Relaxed structures: R-3m RbTmO2(10-14) on C2/m SrBi2O4(100)

3 cells of RbTmO2(10-14) on 3 of SrBi2O4(100), with [20-2-1] along [011]; the film is strained by +3.6% and −1.8% in the plane and +0.0% along its normal. The learned potential PET-MAD placed the film on the substrate, for up to three pairs of terminations. DFT then relaxed up to 6 Å on each side of the interface, with the rest of the substrate held and the rest of the film rigid, and the same atoms of each slab alone.

The interface (24 Bi, 96 O, 24 Rb, 12 Sr and 24 Tm atoms), relaxed in r2SCAN+rVV10:
180
Lattice="4.3374 6.0357 0 -8.6748 6.0357 0 0 0 51.2" pbc="T T F"
Bi -2.168 3.102 6.872
Bi 2.169 3.102 6.872
Bi -2.168 9.137 6.872
O -4.334 3.734 7.17
O 0.003 3.734 7.17
O -6.504 5.21 7.217
O -2.167 5.21 7.217
O 2.171 5.21 7.217
O -4.334 9.77 7.17
Bi -4.338 5.894 7.298
Bi -0.001 5.894 7.298
Bi -4.338 11.93 7.298
O -2.166 2.382 8.767
O -6.504 8.418 8.767
O -2.166 8.418 8.767
O -4.337 5.843 9.311
O 0.001 5.843 9.311
O -4.337 11.879 9.311
Sr -4.336 3.428 9.931
Sr 0.001 3.428 9.931
Sr -4.336 9.464 9.931
Sr -6.505 6.593 10.453
Sr -2.167 6.593 10.453
Sr 2.17 6.593 10.453
O -2.169 4.189 11.081
O 2.169 4.189 11.081
O -2.169 10.224 11.081
O 0 1.597 11.621
O -4.337 7.633 11.621
O 0 7.633 11.621
Bi -2.169 4.112 13.095
Bi 2.169 4.112 13.095
Bi -2.169 10.148 13.095
O -4.337 4.797 13.242
O 0 4.797 13.242
O -6.506 6.28 13.248
O -2.169 6.28 13.248
O 2.169 6.28 13.248
O -4.337 10.832 13.242
Bi 0 0.891 13.535
Bi -4.337 6.927 13.535
Bi 0 6.927 13.535
Bi -4.337 3.786 16.423
Bi 0 3.786 16.423
Bi -4.337 9.822 16.423
O -2.169 4.433 16.71
O 2.169 4.433 16.71
O -4.337 5.916 16.716
O 0 5.916 16.716
O -2.169 10.468 16.71
O -4.337 11.951 16.716
Bi -6.506 6.6 16.863
Bi -2.169 6.6 16.863
Bi 2.169 6.6 16.863
O -4.337 3.08 18.338
O 0 3.08 18.338
O -4.337 9.115 18.338
O -6.521 6.492 18.868
O -2.156 6.487 18.872
O 2.167 6.518 18.864
Sr -2.138 4.086 19.539
Sr 2.158 4.121 19.498
Sr -2.194 10.152 19.526
Sr -0.046 1.194 20.036
Sr -4.324 7.257 19.972
Sr 0.014 7.282 19.998
O -4.292 4.864 20.571
O -4.434 10.888 20.735
O 0.123 4.998 20.921
O -6.508 8.278 21.047
O -2.325 2.186 21.227
O -2.027 8.286 21.214
Bi -4.351 4.743 22.567
O -6.486 5.496 22.593
O 0.004 0.964 22.745
O -4.348 6.932 22.708
Bi -4.272 10.874 22.777
Bi 0.02 4.871 22.945
O -2.163 5.49 22.915
Bi -6.487 7.62 22.929
Bi -2.254 7.635 23.139
Bi -2.119 1.651 23.255
O 2.23 5.498 23.445
O -0.032 6.983 23.492
Rb -2.389 4.361 25.733
O -3.82 11.41 25.706
Rb 0.475 2.271 25.845
Rb -5.234 6.276 25.785
O 2.012 7.42 25.832
O -0.913 9.411 25.783
Tm 2.636 5.265 25.952
Tm -0.214 7.318 25.992
Tm -3.111 9.34 26.084
O 0.347 5.085 26.19
O -2.529 7.115 26.207
O -5.409 9.099 26.201
O 2.594 5.204 28.145
O -0.289 7.222 28.171
O -3.175 9.261 28.191
Rb -1.833 2.051 28.432
Rb -4.692 4.06 28.426
Tm 0.322 5.039 28.415
Rb -7.618 6.085 28.406
Tm -2.56 7.033 28.432
Tm -5.482 9.057 28.423
O 0.945 2.86 28.694
O -1.948 4.881 28.693
O -4.832 6.889 28.693
O 0.326 5.012 30.673
O -2.565 7.024 30.673
O -5.457 9.036 30.673
Tm 0.912 2.841 30.939
Tm -1.98 4.853 30.939
Rb 3.078 5.861 30.939
Tm -4.872 6.865 30.939
Rb 0.186 7.873 30.939
Rb -2.705 9.885 30.939
O -1.397 2.679 31.204
O -4.289 4.691 31.204
O -7.18 6.703 31.204
O 0.893 2.784 33.191
O -1.998 4.796 33.191
O -4.89 6.808 33.191
Tm -1.413 2.624 33.457
Tm -4.304 4.636 33.457
Rb 0.753 5.644 33.457
Tm -7.196 6.648 33.457
Rb -2.138 7.656 33.457
Rb -5.03 9.668 33.457
O 3.508 6.487 33.722
O 0.616 8.499 33.722
O -2.276 10.51 33.722
O -1.431 2.567 35.71
O -4.323 4.579 35.71
O -7.214 6.591 35.71
Rb 1.321 3.416 35.976
Rb -1.571 5.428 35.976
Tm 3.492 6.432 35.976
Rb -4.463 7.439 35.976
Tm 0.6 8.443 35.976
Tm -2.291 10.455 35.976
O 1.183 6.27 36.241
O -1.708 8.282 36.241
O -4.6 10.294 36.241
O 3.474 6.374 38.228
O 0.582 8.386 38.228
O -2.309 10.398 38.228
Rb -1.004 3.199 38.494
Rb -3.895 5.211 38.494
Tm 1.167 6.215 38.494
Rb -6.787 7.223 38.494
Tm -1.724 8.227 38.494
Tm -4.616 10.239 38.494
O 1.75 4.041 38.759
O -1.141 6.053 38.759
O -4.033 8.065 38.759
O 1.133 6.197 40.799
O -1.758 8.208 40.799
O -4.65 10.22 40.799
Rb -0.472 0.923 41.109
Rb -3.364 2.935 41.109
Tm 1.766 4.032 41.099
Rb -6.256 4.947 41.109
Tm -1.125 6.044 41.099
Tm -4.017 8.056 41.099
O -0.559 3.788 41.327
O -3.451 5.8 41.327
O -6.342 7.811 41.327
O 1.694 3.932 43.37
O -1.197 5.944 43.37
O -4.089 7.956 43.37
Tm -0.647 3.671 43.494
Tm -3.538 5.683 43.494
Tm -6.43 7.695 43.494
O 0.022 1.547 43.776
O -2.869 3.559 43.776
O -5.761 5.571 43.776
Rb 1.551 6.728 44.097
Rb -1.341 8.74 44.097
Rb -4.233 10.752 44.097

The strained slab of R-3m RbTmO2(10-14) alone (48 O, 24 Rb and 24 Tm atoms), relaxed in r2SCAN+rVV10:
96
Lattice="4.3374 6.0357 0 -8.6748 6.0357 0 0 0 32" pbc="T T F"
Rb 0.505 2.267 6.822
Rb -2.387 4.279 6.822
Rb -5.279 6.291 6.827
O 1.983 7.395 7.087
O -0.909 9.407 7.088
O -3.8 11.419 7.088
Tm 2.673 5.305 7.37
Tm -0.219 7.317 7.37
Tm -3.11 9.329 7.37
O 0.358 5.078 7.473
O -2.533 7.09 7.473
O -5.425 9.102 7.473
O 2.59 5.192 9.473
O -0.302 7.203 9.473
O -3.193 9.216 9.473
Rb -1.815 2.052 9.699
Rb -4.706 4.063 9.7
Tm 0.288 4.981 9.704
Rb -7.598 6.076 9.7
Tm -2.603 6.993 9.704
Tm -5.495 9.005 9.705
O 0.933 2.838 9.974
O -1.958 4.85 9.974
O -4.85 6.862 9.974
O 0.306 4.976 11.962
O -2.586 6.988 11.962
O -5.477 9 11.962
Tm 0.892 2.805 12.228
Tm -2 4.817 12.228
Rb 3.058 5.825 12.228
Tm -4.892 6.829 12.228
Rb 0.166 7.837 12.228
Rb -2.726 9.849 12.228
O -1.417 2.643 12.493
O -4.309 4.655 12.493
O -7.2 6.667 12.493
O 0.873 2.748 14.48
O -2.018 4.76 14.48
O -4.91 6.772 14.48
Tm -1.433 2.588 14.746
Tm -4.325 4.6 14.746
Rb 0.733 5.608 14.746
Tm -7.216 6.612 14.746
Rb -2.158 7.62 14.746
Rb -5.05 9.632 14.746
O 3.487 6.451 15.011
O 0.596 8.463 15.011
O -2.296 10.474 15.011
O -1.451 2.531 16.999
O -4.343 4.543 16.999
O -7.234 6.555 16.999
Rb 1.3 3.38 17.265
Rb -1.591 5.392 17.265
Tm 3.472 6.396 17.265
Rb -4.483 7.404 17.265
Tm 0.58 8.407 17.265
Tm -2.312 10.419 17.265
O 1.163 6.234 17.53
O -1.729 8.246 17.53
O -4.62 10.258 17.53
O 3.454 6.338 19.517
O 0.562 8.35 19.517
O -2.33 10.362 19.517
Rb -1.024 3.163 19.783
Rb -3.916 5.175 19.783
Tm 1.147 6.179 19.783
Rb -6.807 7.187 19.783
Tm -1.744 8.191 19.783
Tm -4.636 10.203 19.783
O 1.73 4.005 20.048
O -1.161 6.017 20.048
O -4.053 8.029 20.048
O 1.113 6.16 22.088
O -1.779 8.172 22.088
O -4.67 10.184 22.088
Rb -0.493 0.887 22.398
Rb -3.384 2.899 22.398
Tm 1.746 3.996 22.388
Rb -6.276 4.911 22.398
Tm -1.145 6.008 22.388
Tm -4.037 8.02 22.388
O -0.579 3.752 22.616
O -3.471 5.764 22.616
O -6.363 7.776 22.616
O 1.674 3.896 24.659
O -1.218 5.908 24.659
O -4.109 7.92 24.659
Tm -0.667 3.635 24.783
Tm -3.559 5.647 24.783
Tm -6.45 7.659 24.783
O 0.002 1.511 25.065
O -2.89 3.523 25.065
O -5.781 5.535 25.065
Rb 1.53 6.692 25.386
Rb -1.361 8.704 25.386
Rb -4.253 10.716 25.386
